Relaxed point defects in LaYO3 (Pnma)

Each is one defect in a periodic cell, named by the atoms that it adds and removes. Nearby atoms may have rearranged, and its site needn't be the most stable one. Unless it was free, the lattice is the bulk crystal's, which may come from another functional.

One interstitial O atom (La16O49Y16, charge -2), loosely relaxed in r2SCAN:
81
Lattice="0 0 11.7679 -6.0896 -8.5273 5.884 6.0896 -8.5273 5.884" pbc="T T T"
Y -2.951 -4.181 2.94
La -0.187 -1.965 2.944
O 1.246 -3.559 4.135
O -1.552 -3.139 4.301
O -0.426 -6.295 5.128
Y -0.007 -8.447 5.921
La -2.926 -6.57 5.893
Y -0.259 -4.169 5.892
La 3.289 -6.22 5.981
O -2.508 -4.332 6.33
O 0.276 -2.035 6.67
O 1.902 -4.602 6.921
O -4.221 -8.259 6.99
O 1.793 -7.747 7.065
O 4.942 -8.104 7.727
O -1.247 -7.8 7.669
O 3.347 -10.62 7.932
O -2.719 -10.68 8.078
O -0.737 -4.508 8.168
Y -3.027 -4.336 8.606
Y 2.998 -8.562 8.765
La 0.325 -6.374 8.775
La -0.303 -10.81 8.903
Y -2.999 -8.546 8.863
La -0.285 -2.265 8.969
O 2.678 -6.381 9.549
O -3.336 -6.412 9.572
O 1.176 -12.364 9.948
O 1.172 -9.199 9.915
O -4.931 -8.932 9.985
O 1.335 -3.646 10.125
O -1.812 -9.321 10.593
O -1.909 -12.393 10.707
O 4.123 -8.801 10.735
O -1.943 -3.914 10.711
O -0.352 -14.985 10.957
O -0.319 -6.502 11.049
La -3.424 -10.836 11.664
La 2.88 -10.622 11.71
Y -0.014 -8.642 11.738
Y 0.031 -12.874 11.849
La 3.299 -6.559 11.803
La -2.748 -6.222 11.8
Y 0.036 -4.33 11.798
O 0.321 -2.206 12.425
O 0.457 -10.774 12.551
O 1.889 -8.084 12.881
O -4.258 -7.764 12.922
O 1.818 -5.011 12.972
O 1.45 -13.863 13.204
O -1.316 -13.53 13.526
O -1.204 -4.989 13.546
O -1.074 -8.142 13.648
O 4.871 -7.778 13.596
O -2.682 -10.646 13.919
O 3.408 -10.633 14.032
Y -3.067 -8.519 14.632
La 0.294 -6.495 14.639
La 0.235 -15.054 14.696
Y -3.024 -12.748 14.722
Y 3.091 -8.513 14.742
Y 3.001 -4.278 14.693
La -0.281 -10.551 14.807
O -3.384 -6.364 15.368
O 2.654 -6.387 15.481
O 1.23 -12.124 15.819
O -4.854 -9.131 15.849
O 1.14 -8.973 15.832
O -1.766 -12.011 16.417
O 4.261 -9.265 16.47
O -1.912 -8.952 16.539
O -0.386 -14.822 17.003
La 2.726 -10.807 17.465
La -3.374 -10.542 17.541
Y -0.034 -12.711 17.607
Y 6.024 -8.553 17.597
Y 0.013 -16.99 17.727
O 0.322 -10.566 18.398
O 1.922 -13.165 18.718
O -1.079 -13.128 19.556
La 0.341 -14.775 20.491

One interstitial O atom (La16O49Y16), loosely relaxed in r2SCAN:
81
Lattice="0 0 11.7679 -6.0896 -8.5273 5.884 6.0896 -8.5273 5.884" pbc="T T T"
La -0.295 -1.958 3.003
O 1.214 -3.483 4.099
O -1.945 -3.857 4.791
O -0.362 -6.372 5.115
La -2.838 -6.225 5.842
Y 0.033 -4.239 5.828
Y -0.013 -8.488 5.926
La 3.368 -6.489 5.936
O 0.363 -2.101 6.608
O 2.013 -8.137 6.876
O -4.257 -7.801 7.037
O 1.855 -4.924 6.995
O -1.417 -7.44 7.465
O 4.968 -8.132 7.75
O -1.086 -4.516 7.775
O 3.406 -10.715 8.047
O -2.653 -10.548 8.063
O -0.604 -8.347 8.308
La -0.24 -10.855 8.821
Y -2.999 -8.463 8.822
La 0.313 -6.082 8.813
Y -3.084 -12.706 8.852
Y 2.981 -8.576 8.854
La -0.305 -2.242 8.882
O 2.66 -6.452 9.555
O -3.39 -6.303 9.587
O 1.156 -12.439 9.901
O -4.943 -8.898 9.882
O 1.128 -3.87 9.879
O 1.296 -9.396 10.074
O -1.83 -12.07 10.609
O 4.268 -9.234 10.588
O -1.818 -3.539 10.615
O -2.038 -8.853 10.82
O -0.32 -14.913 11.002
O -0.348 -6.371 11.036
La 2.741 -10.764 11.681
La -3.359 -10.553 11.695
Y 0.033 -8.539 11.701
Y -0.047 -12.775 11.79
Y 6.04 -8.495 11.779
La 3.335 -6.257 11.831
Y -0.042 -4.235 11.815
La -2.747 -6.532 11.852
O 0.353 -10.651 12.53
O 0.373 -2.115 12.524
O 1.914 -13.201 12.85
O 1.95 -4.637 12.82
O -4.248 -8.041 12.922
O 1.816 -7.8 12.886
O -1.216 -13.55 13.51
O 4.835 -7.727 13.481
O -1.198 -4.99 13.537
O -1.112 -8.129 13.648
O -2.675 -10.719 13.95
O 3.391 -10.556 13.958
La 0.308 -15.054 14.601
Y -2.971 -12.828 14.647
Y 3.077 -8.443 14.636
La 0.289 -6.522 14.625
Y -2.998 -4.288 14.627
Y 3.011 -12.719 14.742
Y -3.075 -8.588 14.743
La -0.276 -10.486 14.779
O -3.4 -6.458 15.389
O 2.689 -6.29 15.442
O 1.22 -12.026 15.847
O 1.13 -8.883 15.798
O -4.833 -9.297 15.908
O -1.911 -12.336 16.538
O -1.82 -9.189 16.536
O 4.221 -8.935 16.496
O -0.38 -14.908 16.858
La 2.763 -10.49 17.545
Y 0.053 -12.782 17.57
La -3.334 -10.759 17.569
Y -6.035 -8.527 17.609
O 0.385 -10.658 18.328
O 1.828 -13.47 18.777
O -1.109 -13.152 19.506
La 0.306 -14.786 20.48

One interstitial O atom (La16O49Y16, charge +2), loosely relaxed in r2SCAN:
81
Lattice="0 0 11.7679 -6.0896 -8.5273 5.884 6.0896 -8.5273 5.884" pbc="T T T"
La -0.25 -2.093 2.953
O 1.118 -3.664 4.098
O -1.966 -3.625 4.809
O -0.376 -6.363 5.192
La -2.747 -6.791 5.736
Y 0.057 -8.537 5.899
Y 0 -0.007 5.912
La 3.355 -6.406 5.964
Y 0.063 -4.297 5.963
O -2.563 -4.327 6.386
O 0.357 -2.124 6.638
O 1.97 -4.777 6.947
O -4.259 -7.97 7.024
O 1.879 -7.924 7.015
O -1.168 -7.963 7.706
O 4.929 -8 7.733
O -0.868 -4.576 8.044
O -2.74 -10.665 8.057
O 3.418 -10.658 8.122
Y -3.052 -8.52 8.826
Y 3.041 -8.534 8.83
La 0.345 -6.489 8.802
La -0.347 -10.618 8.89
Y -2.954 -4.255 8.943
La -0.24 -2.151 8.907
O -3.412 -6.366 9.519
O 2.718 -6.38 9.571
O 1.059 -12.28 9.836
O -4.975 -9.026 9.911
O 1.1 -9.013 9.896
O 1.289 -3.618 10.048
O -1.896 -12.233 10.62
O -1.894 -9.147 10.631
O 4.168 -8.989 10.702
O -1.939 -3.781 10.779
O -0.339 -14.915 11.012
O -0.371 -6.404 11.029
La -3.372 -10.699 11.645
Y -0.087 -12.754 11.674
La 2.712 -10.386 11.847
Y -0.07 -8.527 11.761
La -2.764 -6.34 11.842
Y 0.024 -4.285 11.792
La 3.338 -6.479 11.877
O 2.159 -13.217 12.527
O 0.365 -10.682 12.481
O 0.369 -2.138 12.509
O 1.941 -8.155 12.824
O -4.224 -7.914 12.842
O 1.793 -5.001 12.958
O -1.043 -13.35 13.61
O 4.909 -7.964 13.616
O -1.177 -7.912 13.578
O -1.16 -4.77 13.663
O -2.658 -10.664 13.894
O 3.403 -10.644 14.086
Y -3.064 -8.572 14.589
La 0.239 -15.007 14.725
Y -2.995 -12.787 14.706
La 0.252 -6.368 14.655
Y 3.003 -4.274 14.68
La -0.264 -10.7 14.779
Y 3.047 -8.508 14.789
O -3.408 -6.402 15.335
O 2.647 -6.392 15.496
O 1.193 -12.253 15.777
O -4.879 -9.086 15.848
O 1.134 -9.098 15.819
O -1.789 -12.053 16.443
O 4.171 -9.085 16.607
O -1.949 -8.92 16.569
O -0.386 -14.916 16.937
La -3.358 -10.629 17.514
Y -0.031 -12.766 17.631
La 2.746 -10.674 17.61
Y 6.065 -8.523 17.637
O 0.365 -10.646 18.401
O 1.874 -13.306 18.72
O -1.243 -13.388 19.412
La 0.267 -14.897 20.483
Y 2.966 -12.767 20.545

One interstitial O atom (La16O49Y16, charge -1, atomic moments summing to 0.9 μB), loosely relaxed in r2SCAN:
81
Lattice="0 0 11.7679 -6.0896 -8.5273 5.884 6.0896 -8.5273 5.884" pbc="T T T"
La -0.179 -1.955 2.918
Y -2.97 -4.202 3.099
O 1.245 -3.558 4.149
O -1.525 -3.055 4.416
O -0.421 -6.291 5.143
O -2.718 -4.247 5.699
Y 0.036 -8.452 5.937
La -2.842 -6.657 5.899
Y -0.189 -4.161 5.859
La 3.327 -6.205 5.978
O 0.324 -2.038 6.692
O -4.211 -8.26 7.003
O 1.881 -4.622 6.953
O 1.814 -7.739 7.07
O 4.983 -8.143 7.743
O -1.218 -7.818 7.693
O 3.375 -10.635 8.033
O -0.963 -4.57 7.951
O -2.724 -10.673 8.095
Y 3.011 -8.522 8.778
La 0.327 -6.287 8.757
La -0.313 -10.78 8.895
Y -2.985 -8.531 8.896
La -0.297 -2.294 8.949
O -3.375 -6.407 9.627
O 2.687 -6.375 9.56
O 1.012 -12.448 9.809
O 1.216 -9.229 9.963
O -4.933 -8.94 9.97
O 1.215 -3.801 10.011
O -1.799 -9.344 10.589
O -1.919 -12.438 10.736
O 4.143 -8.724 10.736
O -1.943 -3.914 10.718
O -0.342 -14.998 10.99
O -0.351 -6.49 11.03
La -3.383 -10.834 11.679
La 2.825 -10.4 11.744
Y -0.043 -8.601 11.725
Y 0.098 -12.874 11.826
La 3.348 -6.519 11.836
Y 0.03 -4.355 11.823
La -2.766 -6.211 11.88
O 0.342 -2.227 12.418
O 0.441 -10.76 12.53
O 1.923 -8.129 12.854
O -4.259 -7.765 12.939
O 1.79 -5.036 12.998
O 1.637 -13.804 13.146
O -1.243 -13.515 13.537
O -1.097 -8.139 13.64
O 4.865 -7.796 13.587
O -1.225 -4.958 13.61
O -2.661 -10.663 13.935
O 3.404 -10.648 14.009
Y 3.01 -12.836 14.617
Y -3.088 -8.543 14.642
La 0.281 -15.063 14.671
Y -2.995 -12.767 14.733
La 0.292 -6.517 14.651
Y 2.996 -4.283 14.699
La -0.277 -10.533 14.788
Y 3.098 -8.513 14.775
O -3.402 -6.41 15.395
O 2.665 -6.394 15.491
O 1.237 -12.09 15.843
O 1.103 -8.913 15.795
O -4.849 -9.22 15.863
O -1.785 -12.012 16.44
O 4.256 -9.289 16.486
O -1.93 -8.919 16.583
O -0.33 -14.819 16.96
Y -0.025 -12.711 17.606
La 2.759 -10.819 17.581
La -3.356 -10.548 17.572
Y 6.034 -8.568 17.58
Y 0.038 -16.991 17.726
O 0.345 -10.562 18.398
O 1.93 -13.142 18.772
O -1.164 -13.191 19.47
La 0.322 -14.743 20.494

One interstitial O atom (La16O49Y16, charge +1, atomic moments summing to 0.9 μB), loosely relaxed in r2SCAN:
81
Lattice="0 0 11.7679 -6.0896 -8.5273 5.884 6.0896 -8.5273 5.884" pbc="T T T"
La -0.298 -1.96 3.001
O 1.219 -3.48 4.104
O -1.949 -3.871 4.802
O -0.366 -6.376 5.129
La -2.844 -6.22 5.83
Y 0.035 -4.237 5.823
Y -0.008 -8.495 5.911
La 3.369 -6.488 5.935
O 0.363 -2.101 6.607
O 2.022 -8.159 6.864
O -4.252 -7.805 7.036
O 1.848 -4.927 7.001
O -1.402 -7.449 7.476
O 4.972 -8.133 7.748
O -1.086 -4.505 7.778
O 3.401 -10.718 8.047
O -2.644 -10.544 8.067
O -0.601 -8.349 8.32
La -0.235 -10.869 8.821
Y -3.018 -8.467 8.827
La 0.308 -6.062 8.825
Y -3.085 -12.706 8.853
Y 2.982 -8.579 8.852
La -0.299 -2.231 8.881
O 2.639 -6.454 9.551
O -3.381 -6.304 9.582
O 1.155 -12.448 9.9
O -4.95 -8.895 9.876
O 1.12 -3.876 9.881
O 1.291 -9.395 10.071
O -1.828 -12.058 10.609
O 4.266 -9.231 10.585
O -1.819 -3.547 10.617
O -2.037 -8.832 10.822
O -0.329 -14.914 11.005
O -0.359 -6.368 11.046
La 2.739 -10.762 11.677
La -3.369 -10.555 11.701
Y 0.039 -8.545 11.71
Y -0.047 -12.773 11.795
Y 6.035 -8.492 11.775
La 3.337 -6.255 11.825
Y -0.037 -4.223 11.83
La -2.747 -6.517 11.85
O 0.355 -10.649 12.528
O 0.375 -2.109 12.523
O 1.914 -13.201 12.848
O 1.952 -4.636 12.821
O -4.229 -8.056 12.898
O 1.814 -7.794 12.886
O -1.223 -13.554 13.506
O 4.839 -7.726 13.481
O -1.202 -4.997 13.535
O -1.105 -8.135 13.649
O -2.677 -10.721 13.951
O 3.395 -10.557 13.956
La 0.304 -15.046 14.604
Y -2.972 -12.824 14.648
Y 3.079 -8.435 14.636
La 0.289 -6.521 14.628
Y -2.997 -4.288 14.629
Y 3.002 -12.716 14.739
Y -3.071 -8.59 14.742
La -0.278 -10.492 14.78
O -3.405 -6.458 15.382
O 2.693 -6.291 15.442
O 1.222 -12.021 15.85
O 1.128 -8.88 15.786
O -4.829 -9.294 15.907
O -1.918 -12.347 16.548
O -1.815 -9.19 16.534
O 4.223 -8.938 16.497
O -0.378 -14.908 16.857
La 2.763 -10.497 17.543
Y 0.049 -12.787 17.561
La -3.331 -10.754 17.569
Y -6.032 -8.527 17.606
O 0.398 -10.662 18.326
O 1.829 -13.471 18.772
O -1.101 -13.145 19.507
La 0.299 -14.788 20.485
